Relaxed structures: Fm-3m BaSe(100) on R-3m NaLuS2(0001)

6 cells of BaSe(100) on 10 of NaLuS2(0001), with [03-1] along [5-1-40]; the film is strained by +1.3% and −2.5% in the plane and +0.5% along its normal. The learned potential PET-MAD placed the film on the substrate, for up to three pairs of terminations. DFT then relaxed up to 6 Å on each side of the interface, with the rest of the substrate held and the rest of the film rigid, and the same atoms of each slab alone.

The interface (36 Ba, 30 Lu, 30 Na, 60 S and 36 Se atoms), relaxed in r2SCAN+rVV10:
192
Lattice="-1.9324 -10.0411 0 11.5945 -6.6941 0 0 0 51.2" pbc="T T F"
Na 1.907 -10.055 6.728
Na 9.636 -10.055 6.728
Na -0.026 -6.708 6.728
Na 7.704 -6.708 6.728
Na 5.771 -3.361 6.728
S 5.8 -14.501 8.097
S 9.655 -14.506 8.139
S 3.867 -11.154 8.097
S 7.722 -11.159 8.139
S 1.935 -7.807 8.097
S 5.79 -7.812 8.139
S 9.665 -7.807 8.097
S 0.003 -4.46 8.097
S 3.857 -4.465 8.139
S 1.925 -1.118 8.139
Lu 7.743 -15.613 9.596
Lu 5.81 -12.266 9.596
Lu 9.638 -12.283 9.624
Lu -0.024 -8.936 9.624
Lu 3.878 -8.919 9.596
Lu 7.705 -8.936 9.624
Lu 1.946 -5.572 9.596
Lu 5.773 -5.589 9.624
Lu 0.013 -2.224 9.596
Lu 3.841 -2.242 9.624
S 3.877 -13.379 11.092
S 7.716 -13.395 11.099
S 1.944 -10.032 11.092
S 5.783 -10.048 11.099
S 9.674 -10.032 11.092
S 0.012 -6.685 11.092
S 3.851 -6.701 11.099
S 7.741 -6.685 11.092
S 11.58 -6.701 11.099
S 1.918 -3.354 11.099
Na 9.662 -14.504 12.874
Na 3.865 -11.157 12.874
Na 7.73 -11.157 12.874
Na 1.932 -7.81 12.874
Na 5.797 -7.81 12.874
Na 9.662 -7.81 12.874
Na 0 -4.463 12.874
Na 3.865 -4.463 12.874
Na 7.73 -4.463 12.874
Na 1.932 -1.116 12.874
S 5.797 -12.273 14.665
S 9.662 -12.272 14.665
S 0 -8.925 14.665
S 3.865 -8.925 14.665
S 7.73 -8.925 14.665
S 1.932 -5.578 14.665
S 5.797 -5.578 14.665
S 9.662 -5.578 14.665
S 0 -2.231 14.665
S 3.865 -2.231 14.665
Lu 7.73 -13.388 16.143
Lu 1.932 -10.041 16.143
Lu 5.797 -10.041 16.143
Lu 9.662 -10.041 16.143
Lu 0 -6.694 16.143
Lu 3.865 -6.694 16.143
Lu 7.73 -6.694 16.143
Lu 1.932 -3.347 16.143
Lu 5.797 -3.347 16.143
Lu 0 0 16.143
S 9.662 -14.504 17.621
S 3.865 -11.157 17.621
S 7.73 -11.157 17.621
S 1.932 -7.81 17.621
S 5.797 -7.81 17.621
S 9.662 -7.81 17.621
S 0 -4.463 17.621
S 3.865 -4.463 17.621
S 7.73 -4.463 17.621
S 1.932 -1.116 17.621
Na 5.797 -12.273 19.413
Na 9.662 -12.272 19.413
Na 0 -8.925 19.413
Na 3.865 -8.925 19.413
Na 7.73 -8.925 19.413
Na 1.932 -5.578 19.413
Na 5.797 -5.578 19.413
Na 9.662 -5.578 19.413
Na 0 -2.231 19.413
Na 3.865 -2.231 19.413
S 3.835 -6.728 21.149
S 1.898 -3.334 21.145
S 3.879 -13.354 21.168
S 5.817 -10.073 21.226
S 9.632 -10.062 21.231
S -1.922 -9.99 21.221
S 7.731 -6.684 21.162
S 7.771 -13.363 21.265
S 1.944 -10.042 21.253
S -0.016 -6.716 21.288
Lu 3.832 -4.468 22.548
Lu 5.794 -7.809 22.618
Lu 5.819 -14.492 22.653
Lu 3.902 -11.162 22.692
Lu 1.956 -7.804 22.709
Lu 9.675 -7.787 22.665
Lu -0.002 -4.434 22.698
Lu 1.892 -1.138 22.672
Lu 9.635 -14.515 22.8
Lu 7.73 -11.158 22.777
S 5.709 -5.553 23.988
S 7.701 -8.865 24.137
S 1.99 -5.518 24.144
S 3.822 -2.326 24.11
S 0.002 -2.212 24.102
S 5.795 -12.294 24.23
S 0.029 -9.001 24.24
S 3.931 -8.893 24.186
S 9.616 -5.593 24.173
S 9.696 -12.24 24.289
Na 2.11 -10.179 25.511
Na 7.502 -6.559 25.495
Na 0.156 -6.766 25.572
Na 5.769 -3.406 25.582
Na 9.642 -9.854 25.676
Ba 2.909 -4.088 27.081
Ba 4.646 -8.505 27.601
Se 6.245 -5.609 27.848
Ba 6.117 -12.88 27.85
Se 2.966 -11.425 27.853
Se 7.625 -10.079 28.013
Ba -0.09 -9.706 28.019
Se 1.615 -6.937 27.971
Se 0.245 -2.453 27.999
Se 8.833 -14.641 28.126
Ba 9.166 -7.304 28.246
Ba 10.333 -11.911 28.299
Ba 2.968 -11.336 31.149
Se 4.583 -8.515 31.112
Se 5.888 -12.963 31.189
Se 0.064 -9.634 31.247
Ba 1.742 -6.85 31.241
Ba 6.107 -5.665 31.175
Se 3.264 -4.049 31.247
Ba 7.426 -10.149 31.297
Se 9.079 -7.38 31.348
Ba 0.45 -2.408 31.308
Ba 8.758 -14.64 31.364
Se 10.37 -11.855 31.384
Se 8.764 -14.643 34.581
Ba 5.865 -12.97 34.581
Ba 10.374 -11.854 34.581
Se 2.966 -11.296 34.581
Se 7.475 -10.18 34.581
Ba 0.068 -9.623 34.581
Ba 4.577 -8.507 34.581
Ba 9.086 -7.391 34.581
Se 1.678 -6.833 34.581
Se 6.187 -5.718 34.581
Ba 3.288 -4.044 34.581
Se 0.39 -2.37 34.581
Ba 8.764 -14.643 37.903
Se 5.865 -12.97 37.903
Se 10.374 -11.854 37.903
Ba 2.966 -11.296 37.903
Ba 7.475 -10.18 37.903
Se 0.068 -9.623 37.903
Se 4.577 -8.507 37.903
Se 9.086 -7.391 37.903
Ba 1.678 -6.833 37.903
Ba 6.187 -5.718 37.903
Se 3.288 -4.044 37.903
Ba 0.39 -2.37 37.903
Se 8.764 -14.639 41.223
Ba 5.868 -12.969 41.228
Ba 10.377 -11.854 41.228
Se 2.967 -11.292 41.223
Se 7.476 -10.176 41.223
Ba 0.071 -9.622 41.228
Ba 4.58 -8.507 41.228
Ba 9.089 -7.391 41.228
Se 1.678 -6.829 41.223
Se 6.187 -5.713 41.223
Ba 3.291 -4.044 41.228
Se 0.39 -2.366 41.223
Ba 8.765 -14.645 44.468
Se 5.866 -12.97 44.491
Se 10.375 -11.854 44.491
Ba 2.968 -11.298 44.468
Ba 7.477 -10.182 44.468
Se 0.069 -9.623 44.491
Se 4.578 -8.507 44.491
Se 9.087 -7.391 44.491
Ba 1.679 -6.835 44.468
Ba 6.189 -5.72 44.468
Se 3.29 -4.045 44.491
Ba 0.391 -2.373 44.468

The strained slab of Fm-3m BaSe(100) alone (36 Ba and 36 Se atoms), relaxed in r2SCAN+rVV10:
72
Lattice="-1.9324 -10.0411 0 11.5945 -6.6941 0 0 0 30.24" pbc="T T F"
Se 8.756 -14.645 6.869
Ba 5.857 -12.973 6.891
Ba 10.365 -11.858 6.894
Se 2.958 -11.296 6.871
Se 7.467 -10.181 6.869
Ba 0.059 -9.626 6.891
Ba 4.569 -8.51 6.891
Ba 9.079 -7.395 6.889
Se 1.668 -6.836 6.872
Se 6.177 -5.717 6.869
Ba 3.279 -4.048 6.894
Se 0.38 -2.372 6.868
Ba 8.756 -14.643 10.136
Se 5.854 -12.966 10.139
Se 10.362 -11.851 10.14
Ba 2.957 -11.296 10.135
Ba 7.466 -10.18 10.134
Se 0.055 -9.62 10.139
Se 4.566 -8.503 10.141
Se 9.074 -7.388 10.137
Ba 1.668 -6.834 10.134
Ba 6.178 -5.717 10.135
Se 3.276 -4.04 10.141
Ba 0.379 -2.371 10.134
Se 8.753 -14.642 13.463
Ba 5.855 -12.968 13.463
Ba 10.363 -11.853 13.463
Se 2.956 -11.295 13.463
Se 7.465 -10.179 13.463
Ba 0.057 -9.621 13.463
Ba 4.566 -8.506 13.463
Ba 9.075 -7.39 13.463
Se 1.668 -6.832 13.463
Se 6.176 -5.716 13.463
Ba 3.278 -4.043 13.463
Se 0.379 -2.369 13.463
Ba 8.753 -14.642 16.784
Se 5.855 -12.968 16.784
Se 10.363 -11.853 16.784
Ba 2.956 -11.295 16.784
Ba 7.465 -10.179 16.784
Se 0.057 -9.621 16.784
Se 4.566 -8.506 16.784
Se 9.075 -7.39 16.784
Ba 1.668 -6.832 16.784
Ba 6.176 -5.716 16.784
Se 3.278 -4.043 16.784
Ba 0.379 -2.369 16.784
Se 8.753 -14.638 20.105
Ba 5.857 -12.968 20.109
Ba 10.366 -11.853 20.109
Se 2.956 -11.291 20.105
Se 7.465 -10.175 20.105
Ba 0.06 -9.621 20.109
Ba 4.569 -8.506 20.109
Ba 9.078 -7.39 20.109
Se 1.668 -6.828 20.105
Se 6.177 -5.712 20.105
Ba 3.281 -4.043 20.109
Se 0.38 -2.365 20.105
Ba 8.755 -14.644 23.35
Ba 2.957 -11.297 23.35
Ba 7.466 -10.181 23.35
Ba 1.669 -6.834 23.35
Ba 6.178 -5.719 23.35
Ba 0.381 -2.372 23.35
Se 5.856 -12.969 23.372
Se 10.365 -11.853 23.372
Se 0.059 -9.622 23.372
Se 4.567 -8.506 23.372
Se 9.076 -7.39 23.372
Se 3.279 -4.043 23.372
